Relaxed structures from a DFT study of these cases:
- Hf(NO3)4 adsorbed on a full inhibitor layer of (dimethylamino)trimethylsilane (bound by SiMe3(NMe2) → SiC5H14N* + ½ H2; 2.0 per nm²) on bare W(110)
- the reaction Hf(NO3)4 → HfN4O12* (with its ring open) at a full inhibitor layer of (dimethylamino)trimethylsilane (bound by SiMe3(NMe2) → SiC5H14N* + ½ H2; 2.0 per nm²) on bare W(110)
- the reaction Hf(NO3)4 → HfN4O12* (with its ring open) at a full inhibitor layer of (dimethylamino)trimethylsilane (bound by SiMe3(NMe2) → SiC5H14N* + ½ H2; 2.0 per nm²), less one molecule per cell, on bare W(110)

They can include metastable forms and reference structures, such as a clean host or a free molecule. Learned potentials proposed many of the starting structures, and made any amorphous part.

A slab (C10H28HfN6O12Si2W84, net moment 0.8 μB), relaxed in r2SCAN+rVV10 with the first 42 atoms held:
143
Lattice="12.9382 0 0 -5.9863 11.47 0 0 0 27.5" pbc="T T F"
W 3.862 0.273 6
W 11.586 0.819 6
W 6.373 1.365 6
W 1.159 1.912 6
W 8.883 2.458 6
W 3.669 3.004 6
W -1.545 3.55 6
W 6.179 4.096 6
W 0.965 4.643 6
W 8.69 5.189 6
W 3.476 5.735 6
W -1.738 6.281 6
W 5.986 6.827 6
W 0.772 7.374 6
W 8.497 7.92 6
W 3.283 8.466 6
W -1.931 9.012 6
W 5.793 9.558 6
W 0.579 10.104 6
W -4.635 10.651 6
W 3.09 11.197 6
W 0 0 8.235
W 7.724 0.546 8.235
W 2.51 1.092 8.235
W 10.235 1.639 8.235
W 5.021 2.185 8.235
W -0.193 2.731 8.235
W 7.531 3.277 8.235
W 2.317 3.823 8.235
W 10.042 4.37 8.235
W 4.828 4.916 8.235
W -0.386 5.462 8.235
W 7.338 6.008 8.235
W 2.124 6.554 8.235
W -3.09 7.101 8.235
W 4.635 7.647 8.235
W -0.579 8.193 8.235
W 7.145 8.739 8.235
W 1.931 9.285 8.235
W -3.283 9.832 8.235
W 4.441 10.378 8.235
W -0.772 10.924 8.235
W 3.483 5.74 10.442
W 3.874 0.265 10.471
W 11.584 0.827 10.514
W 6.365 1.368 10.488
W 1.131 1.912 10.457
W 8.888 2.447 10.489
W 3.662 2.988 10.487
W -1.555 3.567 10.471
W 6.181 4.097 10.476
W 0.952 4.649 10.483
W 8.689 5.182 10.491
W -1.748 6.281 10.472
W 5.987 6.82 10.464
W 0.772 7.387 10.478
W 8.485 7.897 10.474
W 3.284 8.466 10.47
W -1.937 9.019 10.467
W 5.803 9.549 10.451
W 0.587 10.106 10.484
W -4.634 10.65 10.456
W 3.076 11.183 10.488
W 2.391 3.895 12.586
W 4.821 4.882 12.621
W 2.13 6.543 12.606
W -3.121 7.085 12.646
W 4.602 7.634 12.592
W -0.611 8.217 12.604
W 7.128 8.759 12.61
W -3.317 9.813 12.608
W 4.398 10.28 12.625
W 7.832 0.475 12.673
W 2.534 1.021 12.663
W 10.289 1.615 12.711
W 5.128 2.169 12.692
W -0.241 2.816 12.691
W 7.579 3.222 12.658
W 9.969 4.375 12.689
W -0.403 5.492 12.692
W 7.284 6.033 12.733
W -0.79 10.893 12.653
W 6.935 11.414 12.674
W 1.859 9.231 12.82
O 1.545 2.579 13.844
O -0.665 1.292 14.07
C 9.453 0.159 14.364
O 4.89 0.822 14.362
N 3.484 1.019 14.448
O -0.305 4.287 14.371
H 4.321 10.822 14.503
C 8.917 3.783 14.61
H 7.871 3.345 14.714
H -2.975 7.497 14.836
H 9.975 0.992 14.895
H 5.059 5.559 15.109
N 7.13 6.02 15.069
H 9.501 3.044 15.169
H 7.68 8.083 15.203
N 1.75 9.277 15.164
H 2.072 7.191 15.332
H 5.942 7.749 15.347
H -0.071 8.201 15.314
H 6.117 4.16 15.396
H 3.549 8.17 15.439
H -0.26 9.971 15.383
N -1.143 4.135 15.511
O 3.104 1.405 15.602
Hf 0.847 1.809 15.629
C 5.993 5.223 15.595
Si 8.723 5.334 15.639
C 6.94 7.389 15.612
C -3.007 6.763 15.671
C 2.502 8.119 15.729
C 0.364 9.136 15.694
H 6.383 0.942 15.756
H -1.997 6.384 15.814
Si 2.422 10.89 15.757
O -4.808 11.118 16.004
O -0.795 3.051 16.123
O 1.86 3.678 16.349
C 7.157 0.605 16.438
H -3.272 7.391 16.531
H 5.875 5.379 16.673
H 7.029 7.393 16.705
N 7.069 10.933 16.717
O 12.325 0.504 16.802
H 7.741 1.476 16.757
H 2.421 8.092 16.821
H 0.378 9.082 16.79
H 4.38 9.85 16.97
O 6.812 9.881 17.234
C 3.537 10.502 17.197
H 6.68 0.195 17.333
C 8.569 4.805 17.428
N 1.984 3.253 17.551
H 7.862 3.984 17.565
H 3.951 11.437 17.58
O 1.466 2.081 17.726
H 9.551 4.449 17.757
H 2.963 10.043 18.007
H 8.279 5.622 18.094
O 2.518 3.87 18.424

A slab (C10H28HfN6O12Si2W84), relaxed in r2SCAN+rVV10 with the first 42 atoms held:
143
Lattice="12.9382 0 0 -5.9863 11.47 0 0 0 27.5" pbc="T T F"
W 3.862 0.273 6
W 11.586 0.819 6
W 6.373 1.365 6
W 1.159 1.912 6
W 8.883 2.458 6
W 3.669 3.004 6
W -1.545 3.55 6
W 6.179 4.096 6
W 0.965 4.643 6
W 8.69 5.189 6
W 3.476 5.735 6
W -1.738 6.281 6
W 5.986 6.827 6
W 0.772 7.374 6
W 8.497 7.92 6
W 3.283 8.466 6
W -1.931 9.012 6
W 5.793 9.558 6
W 0.579 10.104 6
W -4.635 10.651 6
W 3.09 11.197 6
W 0 0 8.235
W 7.724 0.546 8.235
W 2.51 1.092 8.235
W 10.235 1.639 8.235
W 5.021 2.185 8.235
W -0.193 2.731 8.235
W 7.531 3.277 8.235
W 2.317 3.823 8.235
W 10.042 4.37 8.235
W 4.828 4.916 8.235
W -0.386 5.462 8.235
W 7.338 6.008 8.235
W 2.124 6.554 8.235
W -3.09 7.101 8.235
W 4.635 7.647 8.235
W -0.579 8.193 8.235
W 7.145 8.739 8.235
W 1.931 9.285 8.235
W -3.283 9.832 8.235
W 4.441 10.378 8.235
W -0.772 10.924 8.235
W -1.944 8.995 10.443
W 3.864 0.265 10.458
W 11.567 0.827 10.517
W 6.389 1.369 10.461
W 1.131 1.923 10.509
W 8.886 2.456 10.492
W 3.679 3.025 10.474
W -1.571 3.548 10.492
W 6.191 4.115 10.457
W 0.962 4.635 10.498
W 8.688 5.199 10.483
W 3.473 5.728 10.476
W -1.749 6.259 10.485
W 5.992 6.825 10.461
W 0.782 7.386 10.452
W 8.505 7.911 10.504
W 3.267 8.462 10.472
W 5.802 9.556 10.459
W 0.597 10.112 10.483
W -4.654 10.654 10.457
W 3.074 11.193 10.478
W 2.526 1.057 12.517
W -0.578 8.167 12.547
W 5.161 2.221 12.647
W 7.598 3.288 12.613
W 4.885 4.978 12.632
W -0.352 5.496 12.629
W 4.643 7.696 12.605
W 7.063 8.703 12.58
W 4.357 10.298 12.609
W -0.796 10.823 12.598
W 10.201 1.548 12.73
W 2.147 6.496 12.671
W -3.136 7.132 12.689
W -3.269 9.883 12.737
W 7.693 0.484 12.804
W -0.209 2.766 12.786
W 2.303 3.75 12.847
W 9.995 4.414 12.754
W 7.35 6.022 12.781
W 1.886 9.175 12.782
W 6.9 11.427 12.754
N 5.81 0.737 13.944
O 11.867 1.327 13.93
O 3.569 2.233 13.931
O -1.242 4.238 13.9
O 3.258 5.203 13.875
O -4.28 11.328 14.021
N 1.225 2.807 14.193
C 9.369 0.045 14.419
O -3.084 8.627 14.405
H 4.374 10.87 14.448
H 7.987 2.956 14.641
C 8.98 3.509 14.567
H 9.801 0.898 14.979
H 9.649 2.78 15.053
H -0.223 8.307 15.13
O 5.245 0.745 15.235
N 7.283 5.842 15.193
N 1.752 9.077 15.167
O 1.491 2.162 15.31
H 5.952 4.168 15.304
H 5.175 5.763 15.264
H 1.702 6.968 15.272
Hf 3.13 0.75 15.395
H -2.255 6.405 15.382
H 3.335 7.664 15.392
H 6.426 7.758 15.419
H -0.123 10.074 15.406
H 8.192 7.727 15.573
C 0.338 9.116 15.626
C 6.025 5.199 15.657
C 2.295 7.794 15.684
N -2.766 8.912 15.668
Si 8.715 4.879 15.809
C 7.28 7.194 15.809
O -2.598 10.157 15.844
Si 2.674 10.507 15.846
C -2.703 5.862 16.212
H 4.821 9.256 16.166
H 6.812 0.569 16.543
H -1.966 5.119 16.535
H 0.275 8.933 16.706
H 5.96 5.206 16.75
H 2.213 7.745 16.777
C 4.16 9.866 16.783
H 7.18 7.122 16.901
C 7.659 0.068 17.013
H -2.875 6.558 17.034
H 4.741 10.731 17.12
O 1.95 0.485 17.311
O 3.783 1.605 17.303
H 7.411 3.347 17.332
H 8.335 0.822 17.43
C 8.213 4.081 17.432
H 3.883 9.292 17.67
H 9.09 3.566 17.835
H 1.295 10.947 17.851
N 2.778 1.165 18.004
H 7.909 4.817 18.182
O 2.665 1.375 19.173
